Relaxed structures from a DFT study of these cases:
- a 2-atom Cu cluster on Ta(110)
- a single Cu adatom on Ta(110)
- a 3-atom Cu cluster on Ta(110)
- a 4-atom Cu cluster on Ta(110)
- a 5-atom Cu cluster on Ta(110)
- a 6-atom Cu cluster on Ta(110)

They can include metastable forms and reference structures, such as a clean host or a free molecule. Learned potentials proposed many of the starting structures, and made any amorphous part.

A slab (Cu4Ta96), relaxed in PBEsol with the first 48 atoms held:
100
Lattice="11.3674 -8.038 0 7.5783 10.7173 0 0 0 25.4016" pbc="T T F"
Ta 7.579 -5.358 1.992
Ta 10.42 -5.358 1.992
Ta 3.789 -2.68 1.992
Ta 6.631 -2.68 1.992
Ta 9.473 -2.68 1.992
Ta 12.314 -2.68 1.992
Ta 0 0 1.992
Ta 2.842 0 1.992
Ta 5.684 0 1.992
Ta 8.526 0 1.992
Ta 11.367 0 1.992
Ta 14.209 0 1.992
Ta 1.895 2.68 1.992
Ta 4.737 2.68 1.992
Ta 7.579 2.68 1.992
Ta 10.42 2.68 1.992
Ta 13.262 2.68 1.992
Ta 16.104 2.68 1.992
Ta 3.789 5.358 1.992
Ta 6.631 5.358 1.992
Ta 9.473 5.358 1.992
Ta 12.314 5.358 1.992
Ta 5.684 8.038 1.992
Ta 8.526 8.038 1.992
Ta 9.473 -6.698 4.312
Ta 5.684 -4.019 4.312
Ta 8.526 -4.019 4.312
Ta 11.367 -4.019 4.312
Ta 1.895 -1.34 4.312
Ta 4.737 -1.34 4.312
Ta 7.579 -1.34 4.312
Ta 10.42 -1.34 4.312
Ta 13.262 -1.34 4.312
Ta 0.947 1.34 4.312
Ta 3.789 1.34 4.312
Ta 6.631 1.34 4.312
Ta 9.473 1.34 4.312
Ta 12.314 1.34 4.312
Ta 15.156 1.34 4.312
Ta 2.842 4.019 4.312
Ta 5.684 4.019 4.312
Ta 8.526 4.019 4.312
Ta 11.367 4.019 4.312
Ta 14.209 4.019 4.312
Ta 4.737 6.698 4.312
Ta 7.579 6.698 4.312
Ta 10.42 6.698 4.312
Ta 6.631 9.378 4.312
Ta 10.403 -5.374 6.588
Ta 13.243 -5.375 6.586
Ta 3.807 -2.664 6.587
Ta 6.638 -2.675 6.612
Ta 9.477 -2.673 6.631
Ta 12.319 -2.671 6.646
Ta 2.842 0.004 6.608
Ta 5.688 0.007 6.613
Ta 8.529 0.007 6.619
Ta 11.372 0.002 6.639
Ta 14.222 0.013 6.607
Ta 4.719 2.666 6.597
Ta 7.566 2.666 6.607
Ta 10.416 2.677 6.639
Ta 13.258 2.673 6.619
Ta 16.1 2.673 6.613
Ta 3.794 5.363 6.649
Ta 6.627 5.355 6.649
Ta 9.469 5.351 6.646
Ta 12.31 5.352 6.631
Ta 15.15 5.354 6.612
Ta 5.701 8.052 6.597
Ta 8.545 8.054 6.586
Ta 7.578 10.713 6.608
Ta 1.9 -1.332 8.849
Ta 4.736 -1.334 8.833
Ta 7.587 -1.332 8.833
Ta 0.942 1.332 8.849
Ta 14.201 4.011 8.833
Ta 17.052 4.013 8.833
Ta 11.284 -4.067 8.852
Ta 14.097 -4.071 8.865
Ta 5.706 -4.014 8.852
Ta 8.503 -4.023 8.852
Ta 10.465 -1.362 8.89
Ta 13.341 -1.279 8.889
Ta 3.787 1.337 8.859
Ta 6.638 1.339 8.862
Ta 9.477 1.323 8.867
Ta 15.149 1.34 8.863
Ta 12.31 1.356 8.867
Ta 5.572 3.962 8.891
Ta 8.446 3.958 8.888
Ta 11.323 4.042 8.891
Ta 10.505 6.747 8.852
Ta 4.849 6.755 8.891
Ta 7.691 6.751 8.866
Ta 6.633 9.381 8.859
Cu 3.889 5.292 10.747
Cu 6.532 5.425 10.747
Cu 9.168 5.537 10.75
Cu 12.623 -2.861 10.751

A slab (Cu5Ta96), relaxed in r2SCAN+rVV10 with the first 48 atoms held:
101
Lattice="11.4114 -8.0691 0 7.6076 10.7588 0 0 0 25.5" pbc="T T F"
Ta 7.608 -5.379 2
Ta 10.46 -5.379 2
Ta 3.804 -2.69 2
Ta 6.657 -2.69 2
Ta 9.51 -2.69 2
Ta 12.362 -2.69 2
Ta 0 0 2
Ta 2.853 0 2
Ta 5.706 0 2
Ta 8.559 0 2
Ta 11.411 0 2
Ta 14.264 0 2
Ta 1.902 2.69 2
Ta 4.755 2.69 2
Ta 7.608 2.69 2
Ta 10.46 2.69 2
Ta 13.313 2.69 2
Ta 16.166 2.69 2
Ta 3.804 5.379 2
Ta 6.657 5.379 2
Ta 9.51 5.379 2
Ta 12.362 5.379 2
Ta 5.706 8.069 2
Ta 8.559 8.069 2
Ta 9.51 -6.724 4.329
Ta 5.706 -4.035 4.329
Ta 8.559 -4.035 4.329
Ta 11.411 -4.035 4.329
Ta 1.902 -1.345 4.329
Ta 4.755 -1.345 4.329
Ta 7.608 -1.345 4.329
Ta 10.46 -1.345 4.329
Ta 13.313 -1.345 4.329
Ta 0.951 1.345 4.329
Ta 3.804 1.345 4.329
Ta 6.657 1.345 4.329
Ta 9.51 1.345 4.329
Ta 12.362 1.345 4.329
Ta 15.215 1.345 4.329
Ta 2.853 4.035 4.329
Ta 5.706 4.035 4.329
Ta 8.559 4.035 4.329
Ta 11.411 4.035 4.329
Ta 14.264 4.035 4.329
Ta 4.755 6.724 4.329
Ta 7.608 6.724 4.329
Ta 10.46 6.724 4.329
Ta 6.657 9.414 4.329
Ta 7.61 -5.37 6.632
Ta 10.471 -5.363 6.61
Ta 6.65 -2.693 6.636
Ta 9.492 -2.696 6.611
Ta 12.354 -2.702 6.62
Ta 0.016 0.012 6.628
Ta 2.854 -0.001 6.64
Ta 5.706 0.002 6.641
Ta 8.553 0.003 6.649
Ta 11.39 -0.013 6.633
Ta 14.253 -0.02 6.645
Ta 1.905 2.693 6.629
Ta 4.759 2.691 6.641
Ta 13.33 2.708 6.643
Ta 16.186 2.704 6.634
Ta 3.799 5.364 6.632
Ta 11.407 8.061 6.647
Ta 7.613 2.699 6.651
Ta 10.466 2.69 6.68
Ta 6.66 5.386 6.672
Ta 9.509 5.374 6.655
Ta 12.361 5.375 6.66
Ta 5.705 8.069 6.683
Ta 8.558 8.062 6.666
Ta 9.566 -6.666 8.874
Ta 5.704 -4.023 8.893
Ta 8.548 -4.019 8.885
Ta 11.409 -4.031 8.883
Ta 7.59 -1.358 8.886
Ta 10.385 -1.375 8.882
Ta 13.254 -1.413 8.91
Ta 1.925 -1.344 8.891
Ta 4.756 -1.342 8.872
Ta 3.798 1.348 8.869
Ta 6.66 1.345 8.874
Ta 9.514 1.316 8.94
Ta 15.281 1.317 8.889
Ta 0.963 1.362 8.882
Ta 12.324 1.362 8.87
Ta 2.854 4.021 8.893
Ta 5.714 4.014 8.893
Ta 8.563 4.043 8.884
Ta 14.293 4.089 8.924
Ta 4.711 6.642 8.933
Ta 10.45 6.71 8.879
Ta 7.574 6.756 8.942
Ta 6.731 9.484 8.925
Ta 11.451 4.024 8.96
Cu 11.692 -0.103 10.801
Cu 14.251 0.068 10.835
Cu 16.834 0.19 10.81
Cu 13.473 2.502 10.815
Cu 16.061 2.687 10.82

A slab (Cu5Ta96), relaxed in r2SCAN+rVV10 with the first 48 atoms held:
101
Lattice="11.4114 -8.0691 0 7.6076 10.7588 0 0 0 25.5" pbc="T T F"
Ta 7.608 -5.379 2
Ta 10.46 -5.379 2
Ta 3.804 -2.69 2
Ta 6.657 -2.69 2
Ta 9.51 -2.69 2
Ta 12.362 -2.69 2
Ta 0 0 2
Ta 2.853 0 2
Ta 5.706 0 2
Ta 8.559 0 2
Ta 11.411 0 2
Ta 14.264 0 2
Ta 1.902 2.69 2
Ta 4.755 2.69 2
Ta 7.608 2.69 2
Ta 10.46 2.69 2
Ta 13.313 2.69 2
Ta 16.166 2.69 2
Ta 3.804 5.379 2
Ta 6.657 5.379 2
Ta 9.51 5.379 2
Ta 12.362 5.379 2
Ta 5.706 8.069 2
Ta 8.559 8.069 2
Ta 9.51 -6.724 4.329
Ta 5.706 -4.035 4.329
Ta 8.559 -4.035 4.329
Ta 11.411 -4.035 4.329
Ta 1.902 -1.345 4.329
Ta 4.755 -1.345 4.329
Ta 7.608 -1.345 4.329
Ta 10.46 -1.345 4.329
Ta 13.313 -1.345 4.329
Ta 0.951 1.345 4.329
Ta 3.804 1.345 4.329
Ta 6.657 1.345 4.329
Ta 9.51 1.345 4.329
Ta 12.362 1.345 4.329
Ta 15.215 1.345 4.329
Ta 2.853 4.035 4.329
Ta 5.706 4.035 4.329
Ta 8.559 4.035 4.329
Ta 11.411 4.035 4.329
Ta 14.264 4.035 4.329
Ta 4.755 6.724 4.329
Ta 7.608 6.724 4.329
Ta 10.46 6.724 4.329
Ta 6.657 9.414 4.329
Ta 13.318 -5.367 6.618
Ta 3.818 -2.67 6.636
Ta 9.506 -2.695 6.643
Ta 12.36 -2.688 6.63
Ta 15.205 -2.698 6.618
Ta 0.014 0.02 6.636
Ta 2.867 0.02 6.624
Ta 5.716 0.008 6.618
Ta 8.561 -0.001 6.63
Ta 11.415 0.006 6.643
Ta 4.755 2.69 6.623
Ta 7.603 2.678 6.618
Ta 6.643 5.359 6.624
Ta 9.495 5.36 6.636
Ta 5.692 8.049 6.636
Ta 10.454 -5.382 6.653
Ta 6.657 -2.696 6.653
Ta 14.264 0.007 6.653
Ta 10.467 2.692 6.653
Ta 13.32 2.7 6.651
Ta 16.172 2.686 6.678
Ta 12.357 5.383 6.678
Ta 15.208 5.37 6.651
Ta 8.559 8.069 6.692
Ta 9.534 -6.733 8.94
Ta 12.369 -6.651 8.898
Ta 5.689 -4.014 8.94
Ta 8.551 -4.046 8.875
Ta 11.414 -4.012 8.878
Ta 13.292 -1.354 8.878
Ta 16.099 -1.376 8.898
Ta 4.822 -1.314 8.898
Ta 7.628 -1.335 8.878
Ta 10.461 -1.345 8.873
Ta 1.976 -1.239 8.942
Ta 6.654 1.347 8.871
Ta 9.508 1.322 8.878
Ta 15.232 1.325 8.939
Ta 18.064 1.347 8.872
Ta 3.816 1.362 8.891
Ta 12.37 1.356 8.875
Ta 2.856 4.033 8.871
Ta 5.694 4.018 8.891
Ta 8.552 3.961 8.898
Ta 11.387 4.043 8.94
Ta 14.264 4.035 8.887
Ta 7.533 6.619 8.942
Ta 10.464 6.722 8.872
Cu 9.333 5.621 10.811
Cu 5.993 7.983 10.811
Cu 8.559 8.069 10.83
Cu 11.125 8.155 10.811
Cu 7.785 10.517 10.811

A slab (Cu5Ta96), relaxed in r2SCAN+rVV10 with the first 48 atoms held:
101
Lattice="11.4114 -8.0691 0 7.6076 10.7588 0 0 0 25.5" pbc="T T F"
Ta 7.608 -5.379 2
Ta 10.46 -5.379 2
Ta 3.804 -2.69 2
Ta 6.657 -2.69 2
Ta 9.51 -2.69 2
Ta 12.362 -2.69 2
Ta 0 0 2
Ta 2.853 0 2
Ta 5.706 0 2
Ta 8.559 0 2
Ta 11.411 0 2
Ta 14.264 0 2
Ta 1.902 2.69 2
Ta 4.755 2.69 2
Ta 7.608 2.69 2
Ta 10.46 2.69 2
Ta 13.313 2.69 2
Ta 16.166 2.69 2
Ta 3.804 5.379 2
Ta 6.657 5.379 2
Ta 9.51 5.379 2
Ta 12.362 5.379 2
Ta 5.706 8.069 2
Ta 8.559 8.069 2
Ta 9.51 -6.724 4.329
Ta 5.706 -4.035 4.329
Ta 8.559 -4.035 4.329
Ta 11.411 -4.035 4.329
Ta 1.902 -1.345 4.329
Ta 4.755 -1.345 4.329
Ta 7.608 -1.345 4.329
Ta 10.46 -1.345 4.329
Ta 13.313 -1.345 4.329
Ta 0.951 1.345 4.329
Ta 3.804 1.345 4.329
Ta 6.657 1.345 4.329
Ta 9.51 1.345 4.329
Ta 12.362 1.345 4.329
Ta 15.215 1.345 4.329
Ta 2.853 4.035 4.329
Ta 5.706 4.035 4.329
Ta 8.559 4.035 4.329
Ta 11.411 4.035 4.329
Ta 14.264 4.035 4.329
Ta 4.755 6.724 4.329
Ta 7.608 6.724 4.329
Ta 10.46 6.724 4.329
Ta 6.657 9.414 4.329
Ta 11.41 -8.063 6.639
Ta 7.614 -5.379 6.639
Ta 6.654 -2.702 6.631
Ta 2.843 -0.007 6.631
Ta 5.703 -0.004 6.635
Ta 17.111 -0.001 6.639
Ta 7.611 2.694 6.635
Ta 10.471 2.696 6.631
Ta 13.315 2.684 6.639
Ta 16.166 2.69 6.639
Ta 6.66 5.391 6.631
Ta 9.524 5.399 6.6
Ta 12.372 5.373 6.621
Ta 11.398 8.049 6.6
Ta 8.549 8.076 6.621
Ta 10.468 -5.369 6.653
Ta 9.514 -2.679 6.668
Ta 12.362 -2.69 6.652
Ta 8.558 0.001 6.675
Ta 11.403 -0.008 6.668
Ta 14.257 -0.011 6.653
Ta 1.911 2.697 6.668
Ta 4.756 2.689 6.675
Ta 3.8 5.369 6.668
Ta 4.698 -1.425 8.824
Ta 8.615 4.115 8.824
Ta 9.511 -6.723 8.869
Ta 12.348 -6.722 8.893
Ta 8.566 -4.047 8.894
Ta 11.428 -4.011 8.879
Ta 7.571 -1.407 8.917
Ta 13.297 -1.368 8.878
Ta 16.159 -1.332 8.893
Ta 3.758 1.289 8.918
Ta 6.657 1.345 8.934
Ta 12.377 1.342 8.894
Ta 15.214 1.343 8.869
Ta 9.556 1.4 8.918
Ta 11.444 4.037 8.879
Ta 14.263 4.036 8.873
Ta 5.743 4.097 8.918
Ta 10.461 6.724 8.867
Ta 13.322 6.693 8.879
Ta 7.599 6.756 8.879
Ta 6.659 9.413 8.873
Ta 9.477 9.412 8.879
Ta 10.394 -1.298 8.961
Ta 2.919 3.988 8.961
Cu 5.646 -0.086 10.792
Cu 7.669 2.774 10.792
Cu 8.261 0.21 10.876
Cu 5.054 2.478 10.876
Cu 6.658 1.344 12.365

A slab (Cu5Ta96), relaxed in RPBE with the first 48 atoms held:
101
Lattice="11.5673 -8.1793 0 7.7115 10.9058 0 0 0 25.8483" pbc="T T F"
Ta 7.712 -5.453 2.027
Ta 10.603 -5.452 2.027
Ta 3.856 -2.727 2.027
Ta 6.748 -2.727 2.027
Ta 9.64 -2.727 2.027
Ta 12.531 -2.727 2.027
Ta 0 0 2.027
Ta 2.892 0 2.027
Ta 5.784 0 2.027
Ta 8.676 0 2.027
Ta 11.567 0 2.027
Ta 14.459 0 2.027
Ta 1.928 2.727 2.027
Ta 4.82 2.727 2.027
Ta 7.712 2.727 2.027
Ta 10.603 2.727 2.027
Ta 13.495 2.727 2.027
Ta 16.387 2.727 2.027
Ta 3.856 5.452 2.027
Ta 6.748 5.452 2.027
Ta 9.64 5.452 2.027
Ta 12.531 5.452 2.027
Ta 5.784 8.179 2.027
Ta 8.676 8.179 2.027
Ta 9.64 -6.816 4.388
Ta 5.784 -4.09 4.388
Ta 8.676 -4.09 4.388
Ta 11.567 -4.09 4.388
Ta 1.928 -1.363 4.388
Ta 4.82 -1.363 4.388
Ta 7.712 -1.363 4.388
Ta 10.603 -1.363 4.388
Ta 13.495 -1.363 4.388
Ta 0.964 1.363 4.388
Ta 3.856 1.363 4.388
Ta 6.748 1.363 4.388
Ta 9.64 1.363 4.388
Ta 12.531 1.363 4.388
Ta 15.423 1.363 4.388
Ta 2.892 4.09 4.388
Ta 5.784 4.09 4.388
Ta 8.676 4.09 4.388
Ta 11.567 4.09 4.388
Ta 14.459 4.09 4.388
Ta 4.82 6.816 4.388
Ta 7.712 6.816 4.388
Ta 10.603 6.816 4.388
Ta 6.748 9.542 4.388
Ta 7.715 -5.444 6.721
Ta 10.616 -5.437 6.696
Ta 6.74 -2.731 6.727
Ta 9.619 -2.733 6.697
Ta 12.522 -2.738 6.708
Ta 0.015 0.013 6.717
Ta 2.893 -0.001 6.731
Ta 5.784 0.002 6.732
Ta 8.671 0.004 6.741
Ta 11.549 -0.012 6.725
Ta 14.45 -0.016 6.746
Ta 1.933 2.73 6.719
Ta 4.824 2.729 6.732
Ta 7.718 2.737 6.742
Ta 13.514 2.742 6.739
Ta 16.404 2.736 6.732
Ta 3.848 5.44 6.721
Ta 9.64 5.446 6.745
Ta 11.562 8.17 6.738
Ta 17.347 0.002 6.777
Ta 10.614 2.724 6.774
Ta 12.531 5.444 6.752
Ta 6.748 5.463 6.762
Ta 8.671 8.173 6.758
Ta 9.699 -6.753 8.982
Ta 5.783 -4.083 9.001
Ta 8.664 -4.072 8.988
Ta 11.565 -4.09 8.986
Ta 1.947 -1.363 9
Ta 4.819 -1.361 8.981
Ta 7.691 -1.375 8.995
Ta 10.524 -1.397 8.988
Ta 13.428 -1.431 9.026
Ta 16.33 -1.437 9.048
Ta 9.648 1.337 9.05
Ta 15.49 1.339 9.041
Ta 0.979 1.378 8.988
Ta 3.855 1.365 8.979
Ta 6.752 1.366 8.982
Ta 12.504 1.368 9.003
Ta 2.891 4.082 8.999
Ta 5.791 4.076 9.001
Ta 8.682 4.1 8.99
Ta 14.496 4.139 9.039
Ta 10.591 6.8 8.986
Ta 6.815 9.618 9.04
Ta 11.613 4.071 9.069
Ta 7.675 6.848 9.05
Cu 11.787 -0.118 10.98
Cu 14.443 0.034 11.028
Cu 17.133 0.149 10.989
Cu 13.62 2.588 10.999
Cu 16.316 2.76 11.005

A slab (Cu5Ta96), relaxed in PBEsol with the first 48 atoms held:
101
Lattice="11.3674 -8.038 0 7.5783 10.7173 0 0 0 25.4016" pbc="T T F"
Ta 7.579 -5.358 1.992
Ta 10.42 -5.358 1.992
Ta 3.789 -2.68 1.992
Ta 6.631 -2.68 1.992
Ta 9.473 -2.68 1.992
Ta 12.314 -2.68 1.992
Ta 0 0 1.992
Ta 2.842 0 1.992
Ta 5.684 0 1.992
Ta 8.526 0 1.992
Ta 11.367 0 1.992
Ta 14.209 0 1.992
Ta 1.895 2.68 1.992
Ta 4.737 2.68 1.992
Ta 7.579 2.68 1.992
Ta 10.42 2.68 1.992
Ta 13.262 2.68 1.992
Ta 16.104 2.68 1.992
Ta 3.789 5.358 1.992
Ta 6.631 5.358 1.992
Ta 9.473 5.358 1.992
Ta 12.314 5.358 1.992
Ta 5.684 8.038 1.992
Ta 8.526 8.038 1.992
Ta 9.473 -6.698 4.312
Ta 5.684 -4.019 4.312
Ta 8.526 -4.019 4.312
Ta 11.367 -4.019 4.312
Ta 1.895 -1.34 4.312
Ta 4.737 -1.34 4.312
Ta 7.579 -1.34 4.312
Ta 10.42 -1.34 4.312
Ta 13.262 -1.34 4.312
Ta 0.947 1.34 4.312
Ta 3.789 1.34 4.312
Ta 6.631 1.34 4.312
Ta 9.473 1.34 4.312
Ta 12.314 1.34 4.312
Ta 15.156 1.34 4.312
Ta 2.842 4.019 4.312
Ta 5.684 4.019 4.312
Ta 8.526 4.019 4.312
Ta 11.367 4.019 4.312
Ta 14.209 4.019 4.312
Ta 4.737 6.698 4.312
Ta 7.579 6.698 4.312
Ta 10.42 6.698 4.312
Ta 6.631 9.378 4.312
Ta 7.581 -5.349 6.605
Ta 10.431 -5.343 6.583
Ta 6.625 -2.683 6.609
Ta 9.455 -2.685 6.584
Ta 12.306 -2.692 6.593
Ta 0.016 0.012 6.601
Ta 2.843 -0.001 6.614
Ta 5.684 0.002 6.614
Ta 8.52 0.003 6.622
Ta 11.347 -0.013 6.606
Ta 14.198 -0.02 6.618
Ta 1.898 2.683 6.602
Ta 4.741 2.681 6.614
Ta 7.584 2.689 6.624
Ta 13.279 2.698 6.616
Ta 16.123 2.693 6.607
Ta 3.784 5.343 6.605
Ta 6.634 5.365 6.644
Ta 9.472 5.353 6.629
Ta 12.313 5.354 6.633
Ta 8.524 8.031 6.639
Ta 11.363 8.03 6.62
Ta 10.426 2.68 6.653
Ta 5.683 8.038 6.656
Ta 9.529 -6.64 8.838
Ta 8.515 -4.004 8.848
Ta 11.365 -4.015 8.847
Ta 7.561 -1.353 8.849
Ta 10.345 -1.369 8.846
Ta 4.738 -1.336 8.835
Ta 3.783 1.343 8.832
Ta 6.635 1.34 8.837
Ta 0.96 1.357 8.845
Ta 12.277 1.357 8.834
Ta 8.53 4.028 8.847
Ta 10.409 6.685 8.842
Ta 5.682 -4.007 8.856
Ta 13.203 -1.407 8.873
Ta 1.917 -1.339 8.855
Ta 9.478 1.311 8.903
Ta 15.222 1.312 8.853
Ta 2.842 4.005 8.857
Ta 5.692 3.999 8.857
Ta 11.407 4.008 8.923
Ta 14.238 4.073 8.887
Ta 4.692 6.616 8.896
Ta 7.545 6.73 8.905
Ta 6.705 9.447 8.888
Cu 11.647 -0.103 10.757
Cu 14.196 0.067 10.791
Cu 16.769 0.19 10.766
Cu 13.421 2.493 10.771
Cu 15.999 2.677 10.776

A slab (Cu5Ta96), relaxed in RPBE with the first 48 atoms held:
101
Lattice="11.5673 -8.1793 0 7.7115 10.9058 0 0 0 25.8483" pbc="T T F"
Ta 7.712 -5.453 2.027
Ta 10.603 -5.452 2.027
Ta 3.856 -2.727 2.027
Ta 6.748 -2.727 2.027
Ta 9.64 -2.727 2.027
Ta 12.531 -2.727 2.027
Ta 0 0 2.027
Ta 2.892 0 2.027
Ta 5.784 0 2.027
Ta 8.676 0 2.027
Ta 11.567 0 2.027
Ta 14.459 0 2.027
Ta 1.928 2.727 2.027
Ta 4.82 2.727 2.027
Ta 7.712 2.727 2.027
Ta 10.603 2.727 2.027
Ta 13.495 2.727 2.027
Ta 16.387 2.727 2.027
Ta 3.856 5.452 2.027
Ta 6.748 5.452 2.027
Ta 9.64 5.452 2.027
Ta 12.531 5.452 2.027
Ta 5.784 8.179 2.027
Ta 8.676 8.179 2.027
Ta 9.64 -6.816 4.388
Ta 5.784 -4.09 4.388
Ta 8.676 -4.09 4.388
Ta 11.567 -4.09 4.388
Ta 1.928 -1.363 4.388
Ta 4.82 -1.363 4.388
Ta 7.712 -1.363 4.388
Ta 10.603 -1.363 4.388
Ta 13.495 -1.363 4.388
Ta 0.964 1.363 4.388
Ta 3.856 1.363 4.388
Ta 6.748 1.363 4.388
Ta 9.64 1.363 4.388
Ta 12.531 1.363 4.388
Ta 15.423 1.363 4.388
Ta 2.892 4.09 4.388
Ta 5.784 4.09 4.388
Ta 8.676 4.09 4.388
Ta 11.567 4.09 4.388
Ta 14.459 4.09 4.388
Ta 4.82 6.816 4.388
Ta 7.712 6.816 4.388
Ta 10.603 6.816 4.388
Ta 6.748 9.542 4.388
Ta 11.566 -8.174 6.731
Ta 7.717 -5.452 6.731
Ta 10.611 -5.442 6.745
Ta 6.744 -2.737 6.723
Ta 12.531 -2.726 6.744
Ta 2.883 -0.007 6.723
Ta 5.783 -0.001 6.733
Ta 14.451 -0.011 6.745
Ta 17.345 -0.001 6.731
Ta 7.713 2.728 6.733
Ta 10.612 2.733 6.723
Ta 13.496 2.721 6.731
Ta 16.387 2.726 6.732
Ta 12.542 5.446 6.713
Ta 6.751 5.464 6.723
Ta 9.653 5.472 6.692
Ta 8.665 8.187 6.713
Ta 11.554 8.16 6.692
Ta 9.642 -2.716 6.76
Ta 8.675 0.001 6.77
Ta 11.558 -0.007 6.76
Ta 1.937 2.733 6.76
Ta 4.821 2.726 6.77
Ta 3.853 5.442 6.76
Ta 4.764 -1.441 8.943
Ta 8.731 4.168 8.943
Ta 9.641 -6.814 8.982
Ta 12.52 -6.814 9.002
Ta 8.682 -4.1 9.003
Ta 11.584 -4.066 8.99
Ta 7.672 -1.422 9.035
Ta 13.479 -1.387 8.99
Ta 16.381 -1.353 9.003
Ta 3.814 1.307 9.035
Ta 9.681 1.42 9.035
Ta 12.543 1.361 9.003
Ta 15.422 1.362 8.982
Ta 5.823 4.148 9.035
Ta 11.599 4.091 8.989
Ta 14.458 4.091 8.986
Ta 7.703 6.846 8.989
Ta 10.604 6.816 8.977
Ta 13.504 6.786 8.989
Ta 6.749 9.542 8.986
Ta 9.608 9.541 8.989
Ta 10.536 -1.315 9.067
Ta 6.748 1.363 9.075
Ta 2.959 4.042 9.067
Cu 5.714 -0.099 10.985
Cu 7.782 2.825 10.984
Cu 8.393 0.2 11.063
Cu 5.104 2.526 11.063
Cu 6.749 1.363 12.635

A slab (Cu5Ta96), relaxed in PBEsol with the first 48 atoms held:
101
Lattice="11.3674 -8.038 0 7.5783 10.7173 0 0 0 25.4016" pbc="T T F"
Ta 7.579 -5.358 1.992
Ta 10.42 -5.358 1.992
Ta 3.789 -2.68 1.992
Ta 6.631 -2.68 1.992
Ta 9.473 -2.68 1.992
Ta 12.314 -2.68 1.992
Ta 0 0 1.992
Ta 2.842 0 1.992
Ta 5.684 0 1.992
Ta 8.526 0 1.992
Ta 11.367 0 1.992
Ta 14.209 0 1.992
Ta 1.895 2.68 1.992
Ta 4.737 2.68 1.992
Ta 7.579 2.68 1.992
Ta 10.42 2.68 1.992
Ta 13.262 2.68 1.992
Ta 16.104 2.68 1.992
Ta 3.789 5.358 1.992
Ta 6.631 5.358 1.992
Ta 9.473 5.358 1.992
Ta 12.314 5.358 1.992
Ta 5.684 8.038 1.992
Ta 8.526 8.038 1.992
Ta 9.473 -6.698 4.312
Ta 5.684 -4.019 4.312
Ta 8.526 -4.019 4.312
Ta 11.367 -4.019 4.312
Ta 1.895 -1.34 4.312
Ta 4.737 -1.34 4.312
Ta 7.579 -1.34 4.312
Ta 10.42 -1.34 4.312
Ta 13.262 -1.34 4.312
Ta 0.947 1.34 4.312
Ta 3.789 1.34 4.312
Ta 6.631 1.34 4.312
Ta 9.473 1.34 4.312
Ta 12.314 1.34 4.312
Ta 15.156 1.34 4.312
Ta 2.842 4.019 4.312
Ta 5.684 4.019 4.312
Ta 8.526 4.019 4.312
Ta 11.367 4.019 4.312
Ta 14.209 4.019 4.312
Ta 4.737 6.698 4.312
Ta 7.579 6.698 4.312
Ta 10.42 6.698 4.312
Ta 6.631 9.378 4.312
Ta 11.366 -8.032 6.613
Ta 7.585 -5.358 6.613
Ta 10.428 -5.347 6.627
Ta 6.63 -2.69 6.604
Ta 9.477 -2.669 6.643
Ta 12.315 -2.679 6.631
Ta 2.833 -0.005 6.604
Ta 5.683 -0.001 6.613
Ta 11.359 -0.008 6.643
Ta 14.201 -0.011 6.627
Ta 17.045 -0.001 6.613
Ta 1.903 2.687 6.643
Ta 7.579 2.681 6.613
Ta 10.43 2.684 6.604
Ta 13.263 2.673 6.613
Ta 16.104 2.679 6.614
Ta 3.785 5.348 6.643
Ta 6.632 5.369 6.604
Ta 9.485 5.377 6.574
Ta 12.325 5.352 6.594
Ta 8.516 8.045 6.594
Ta 11.355 8.02 6.574
Ta 8.525 0 6.652
Ta 4.737 2.679 6.652
Ta 9.475 -6.696 8.833
Ta 11.384 -3.996 8.844
Ta 4.682 -1.417 8.789
Ta 13.246 -1.362 8.844
Ta 15.155 1.337 8.833
Ta 11.399 4.02 8.836
Ta 14.209 4.019 8.834
Ta 8.58 4.096 8.79
Ta 7.569 6.728 8.836
Ta 10.42 6.699 8.827
Ta 13.272 6.669 8.835
Ta 6.631 9.378 8.834
Ta 9.442 9.377 8.835
Ta 12.302 -6.695 8.852
Ta 8.533 -4.03 8.852
Ta 7.538 -1.399 8.887
Ta 10.352 -1.291 8.919
Ta 16.096 -1.329 8.852
Ta 3.747 1.282 8.887
Ta 6.631 1.34 8.912
Ta 12.327 1.336 8.852
Ta 9.516 1.398 8.887
Ta 2.91 3.971 8.919
Ta 5.724 4.078 8.887
Cu 5.619 -0.092 10.761
Cu 8.227 0.211 10.839
Cu 5.036 2.467 10.839
Cu 7.644 2.771 10.761
Cu 6.632 1.339 12.331
